Relaxed structures: F-43m AlAs(110) on Pnma SrHfO3(010)

3 cells of AlAs(110) on 2 of SrHfO3(010), with [001] along [001]; the film is strained by +1.7% and −3.9% in the plane and +0.1% along its normal. The learned potential PET-MAD placed the film on the substrate, for up to three pairs of terminations. DFT then relaxed up to 6 Å on each side of the interface, with the rest of the substrate held and the rest of the film rigid, and the same atoms of each slab alone.

The interface (27 Al, 27 As, 20 Hf, 60 O and 20 Sr atoms), relaxed in r2SCAN+rVV10:
154
Lattice="5.7614 0 0 0 11.558 0 0 0 50.4" pbc="T T F"
O 3.241 2.734 6.752
O 5.402 5.622 6.751
O 3.241 8.513 6.752
O 5.402 11.401 6.751
Sr 2.999 0.218 6.891
Sr 5.648 3.11 6.895
Sr 2.999 5.997 6.891
Sr 5.648 8.889 6.895
O 1.177 1.712 8.513
O 1.706 4.602 8.514
O 1.177 7.491 8.513
O 1.706 10.381 8.514
Hf 0.015 0.022 8.747
Hf 2.866 2.91 8.747
Hf 0.015 5.801 8.747
Hf 2.866 8.689 8.747
O 4.068 1.192 9.034
O 4.577 4.08 9.035
O 4.068 6.971 9.034
O 4.577 9.859 9.035
O 0.386 0.096 10.83
Sr 5.743 2.741 10.847
O 2.497 2.986 10.83
Sr 2.902 5.629 10.846
O 0.386 5.875 10.83
Sr 5.743 8.52 10.847
O 2.497 8.765 10.83
Sr 2.902 11.408 10.846
O 4.139 1.263 12.57
O 4.503 4.152 12.57
O 4.139 7.042 12.57
O 4.503 9.931 12.57
Hf 0 0 12.861
Hf 2.881 2.889 12.861
Hf 0 5.779 12.861
Hf 2.881 8.668 12.861
O 1.258 1.627 13.153
O 1.622 4.516 13.153
O 1.258 7.406 13.153
O 1.622 10.295 13.153
Sr 2.851 0.141 14.898
O 3.273 2.81 14.898
Sr 0.03 3.031 14.898
O 5.369 5.7 14.898
Sr 2.851 5.92 14.898
O 3.273 8.589 14.898
Sr 0.03 8.81 14.898
O 5.369 11.479 14.898
O 1.258 1.627 16.643
O 1.622 4.516 16.643
O 1.258 7.406 16.643
O 1.622 10.295 16.643
Hf 0 0 16.934
Hf 2.881 2.889 16.934
Hf 0 5.779 16.934
Hf 2.881 8.668 16.934
O 4.139 1.263 17.226
O 4.503 4.152 17.226
O 4.139 7.042 17.226
O 4.503 9.931 17.226
O 0.393 0.079 18.971
Sr 5.731 2.748 18.971
O 2.488 2.969 18.971
Sr 2.91 5.638 18.971
O 0.393 5.858 18.971
Sr 5.731 8.527 18.971
O 2.488 8.748 18.971
Sr 2.91 11.417 18.971
O 4.179 1.279 20.639
O 4.175 7.082 20.648
O 4.483 9.956 20.704
O 4.471 4.184 20.811
Hf 2.863 2.85 20.997
Hf 0.021 5.784 20.994
Hf 2.899 8.663 20.999
Hf 5.743 11.547 21.015
O 1.264 1.574 21.235
O 1.331 7.379 21.24
O 1.593 4.478 21.27
O 1.577 10.249 21.33
O 3.288 2.534 22.977
Sr 5.715 2.873 22.973
Sr 2.911 5.898 22.964
O 5.354 6.105 22.994
Sr 0.071 8.736 23.008
Sr 2.794 0.037 23.082
O 3.359 8.648 23.097
O 5.297 11.545 23.162
O 1.45 4.366 24.213
O 1.446 7.217 24.54
O 1.355 1.517 24.567
O 4.375 4.295 24.699
O 1.411 10.12 24.679
Hf 2.795 3.026 24.879
Hf 0.056 5.711 24.886
Hf 2.756 8.644 25.075
Hf 0.064 0.094 25.174
O 4.268 6.933 25.683
O 4.327 1.612 25.795
O 4.256 10.173 25.765
As 2.269 4.29 27.302
Al 3.571 6.408 27.291
As 1.871 0.406 27.462
Al 3.66 2.037 27.459
Al 3.558 10.216 27.471
As 2.081 8.263 27.593
Al 0.818 4.282 29.289
As 5.064 6.203 29.279
As 5.058 2.369 29.413
Al 0.673 8.181 29.512
As 4.989 10.117 29.452
Al 0.738 0.432 29.556
Al 3.623 2.413 31.412
As 2.119 4.309 31.383
Al 3.653 6.198 31.351
As 2.15 8.123 31.448
Al 3.587 10.066 31.443
As 2.182 0.466 31.488
Al 0.732 0.444 33.423
As 5.021 2.371 33.423
Al 0.732 4.296 33.423
As 5.021 6.223 33.423
Al 0.732 8.149 33.423
As 5.021 10.076 33.423
As 2.14 0.444 35.429
Al 3.613 2.37 35.429
As 2.14 4.297 35.429
Al 3.613 6.223 35.429
As 2.14 8.15 35.429
Al 3.613 10.075 35.429
Al 0.732 0.444 37.436
As 5.021 2.371 37.435
Al 0.732 4.296 37.436
As 5.021 6.223 37.435
Al 0.732 8.149 37.436
As 5.021 10.076 37.435
Al 3.595 2.372 39.417
Al 3.595 6.224 39.417
Al 3.595 10.077 39.417
As 2.111 0.446 39.461
As 2.111 4.298 39.461
As 2.111 8.151 39.461
As 5.028 2.367 41.417
As 5.028 6.22 41.417
As 5.028 10.072 41.417
Al 0.749 0.441 41.542
Al 0.749 4.293 41.542
Al 0.749 8.146 41.542
Al 3.169 2.369 42.959
Al 3.169 6.221 42.959
Al 3.169 10.074 42.959
As 1.966 0.44 43.67
As 1.966 4.293 43.67
As 1.966 8.146 43.67

The strained slab of F-43m AlAs(110) alone (27 Al and 27 As atoms), relaxed in r2SCAN+rVV10:
54
Lattice="5.7614 0 0 0 11.558 0 0 0 30.24" pbc="T T F"
As 1.98 0.436 6.87
As 1.981 4.288 6.87
As 1.981 8.141 6.87
Al 3.193 2.362 7.578
Al 3.193 6.215 7.578
Al 3.193 10.068 7.578
Al 0.765 0.436 9.005
Al 0.765 4.289 9.006
Al 0.765 8.142 9.006
As 5.045 2.362 9.123
As 5.045 6.215 9.123
As 5.045 10.068 9.123
As 2.127 0.437 11.083
Al 3.614 2.363 11.129
As 2.127 4.29 11.083
Al 3.614 6.216 11.129
As 2.127 8.142 11.083
Al 3.614 10.069 11.129
Al 0.745 0.436 13.112
As 5.034 2.363 13.112
Al 0.745 4.289 13.112
As 5.034 6.216 13.112
Al 0.745 8.142 13.112
As 5.034 10.069 13.112
As 2.154 0.437 15.118
Al 3.626 2.362 15.119
As 2.154 4.29 15.118
Al 3.626 6.215 15.119
As 2.154 8.142 15.118
Al 3.626 10.068 15.119
Al 0.745 0.436 17.125
As 5.034 2.363 17.125
Al 0.745 4.289 17.125
As 5.034 6.216 17.125
Al 0.745 8.142 17.125
As 5.034 10.069 17.125
Al 3.608 2.364 19.106
Al 3.608 6.217 19.106
Al 3.608 10.069 19.106
As 2.123 0.438 19.15
As 2.123 4.291 19.15
As 2.123 8.143 19.15
As 5.041 2.359 21.106
As 5.041 6.212 21.106
As 5.041 10.065 21.106
Al 0.762 0.433 21.231
Al 0.762 4.285 21.231
Al 0.762 8.138 21.231
Al 3.182 2.361 22.648
Al 3.182 6.214 22.648
Al 3.182 10.066 22.648
As 1.979 0.433 23.359
As 1.979 4.285 23.359
As 1.979 8.138 23.359

The interface (27 Al, 27 As, 20 Hf, 60 O and 20 Sr atoms), relaxed in r2SCAN+rVV10:
154
Lattice="5.7614 0 0 0 11.558 0 0 0 50.4" pbc="T T F"
O 4.234 1.351 6.534
O 4.414 4.239 6.527
O 4.234 7.13 6.534
O 4.414 10.018 6.527
Hf 5.706 0.008 6.783
Hf 2.937 2.899 6.784
Hf 5.706 5.787 6.783
Hf 2.937 8.678 6.784
O 1.383 1.493 6.965
O 1.503 4.384 6.965
O 1.383 7.272 6.965
O 1.503 10.163 6.965
Sr 2.836 0.076 8.597
Sr 0.044 2.965 8.594
Sr 2.836 5.855 8.597
Sr 0.044 8.744 8.594
O 3.25 2.837 8.723
O 5.396 5.722 8.722
O 3.25 8.616 8.723
O 5.396 11.501 8.722
O 1.238 1.646 10.463
O 1.643 4.537 10.466
O 1.238 7.425 10.463
O 1.643 10.316 10.466
Hf 2.87 2.878 10.768
Hf 0.008 5.767 10.769
Hf 2.87 8.657 10.768
Hf 0.008 11.546 10.769
O 4.139 1.263 11.047
O 4.503 4.152 11.047
O 4.139 7.042 11.047
O 4.503 9.931 11.047
O 0.393 0.079 12.792
Sr 5.731 2.748 12.792
O 2.488 2.969 12.792
Sr 2.91 5.638 12.792
O 0.393 5.858 12.792
Sr 5.731 8.527 12.792
O 2.488 8.748 12.792
Sr 2.91 11.417 12.792
O 4.139 1.263 14.537
O 4.503 4.152 14.537
O 4.139 7.042 14.537
O 4.503 9.931 14.537
Hf 0 0 14.828
Hf 2.881 2.889 14.828
Hf 0 5.779 14.828
Hf 2.881 8.668 14.828
O 1.258 1.627 15.12
O 1.622 4.516 15.12
O 1.258 7.406 15.12
O 1.622 10.295 15.12
Sr 2.851 0.141 16.865
O 3.273 2.81 16.865
Sr 0.03 3.031 16.865
O 5.369 5.7 16.865
Sr 2.851 5.92 16.865
O 3.273 8.589 16.865
Sr 0.03 8.81 16.865
O 5.369 11.479 16.865
O 1.258 1.627 18.61
O 1.622 4.516 18.61
O 1.258 7.406 18.61
O 1.622 10.295 18.61
Hf 0 0 18.902
Hf 2.881 2.889 18.902
Hf 0 5.779 18.902
Hf 2.881 8.668 18.902
O 4.139 1.263 19.193
O 4.503 4.152 19.193
O 4.139 7.042 19.193
O 4.503 9.931 19.193
O 0.398 0.207 20.924
Sr 5.713 2.762 20.939
Sr 2.888 5.691 20.914
O 0.386 5.767 20.937
Sr 5.744 8.495 20.915
O 2.461 8.714 20.886
Sr 2.916 11.386 20.926
O 2.508 2.988 21.014
O 4.534 9.932 22.537
O 4.13 7.023 22.619
O 4.09 1.251 22.805
O 4.551 4.065 22.841
Hf 2.905 8.707 22.935
Hf 0.021 0.002 23.028
Hf 2.864 2.893 22.984
Hf 5.757 5.804 23.04
O 1.7 10.368 23.095
O 1.257 7.431 23.192
O 1.262 1.682 23.436
O 1.68 4.532 23.417
Sr 2.993 0.002 24.847
Sr 2.91 6.139 24.898
O 3.27 8.665 24.903
Sr 5.689 8.77 24.921
O 5.354 11.195 24.915
Sr 0.018 3.2 25.025
O 5.292 5.837 24.964
O 3.435 2.671 25.55
Al 2.997 2.696 27.254
As 1.502 0.774 27.511
As 1.581 4.666 27.524
As 1.567 8.472 27.665
Al 2.726 10.46 28.277
Al 2.741 6.534 28.368
As 4.481 2.713 29.419
Al 0.291 0.881 29.611
Al 0.296 4.54 29.596
Al 0.251 8.501 29.716
As 4.631 6.521 29.797
As 4.605 10.468 29.753
Al 3.214 2.721 31.584
As 1.669 0.831 31.662
As 1.667 4.609 31.657
Al 3.128 6.546 31.739
As 1.688 8.505 31.705
Al 3.136 10.457 31.724
Al 0.279 0.795 33.688
As 4.568 2.722 33.688
Al 0.279 4.648 33.688
As 4.568 6.575 33.688
Al 0.279 8.501 33.688
As 4.568 10.428 33.688
As 1.687 0.796 35.694
Al 3.159 2.722 35.694
As 1.687 4.649 35.694
Al 3.159 6.574 35.694
As 1.687 8.501 35.694
Al 3.159 10.427 35.694
Al 0.279 0.795 37.7
As 4.568 2.722 37.7
Al 0.279 4.648 37.7
As 4.568 6.575 37.7
Al 0.279 8.501 37.7
As 4.568 10.428 37.7
As 1.657 0.797 39.726
Al 3.142 2.724 39.681
As 1.657 4.65 39.726
Al 3.142 6.576 39.681
As 1.657 8.502 39.726
Al 3.142 10.429 39.681
As 4.574 2.719 41.682
As 4.574 6.571 41.682
As 4.574 10.424 41.682
Al 0.295 0.792 41.807
Al 0.295 4.645 41.807
Al 0.295 8.497 41.807
Al 2.715 2.72 43.224
Al 2.715 6.573 43.224
Al 2.715 10.425 43.224
As 1.513 0.792 43.935
As 1.513 4.645 43.935
As 1.513 8.497 43.935
